Relaxed crystal structures

CdZnSe2 (R3m), relaxed in r2SCAN+rVV10:
{"group": "R3m", "cell": {"a": 4.135, "c": 20.509}, "sites": [["Cd", "3a", 0, 0, 0], ["Zn", "3a", 0, 0, 0.4974], ["Se", "3a", 0, 0, 0.1282], ["Se", "3a", 0, 0, 0.6161]]}
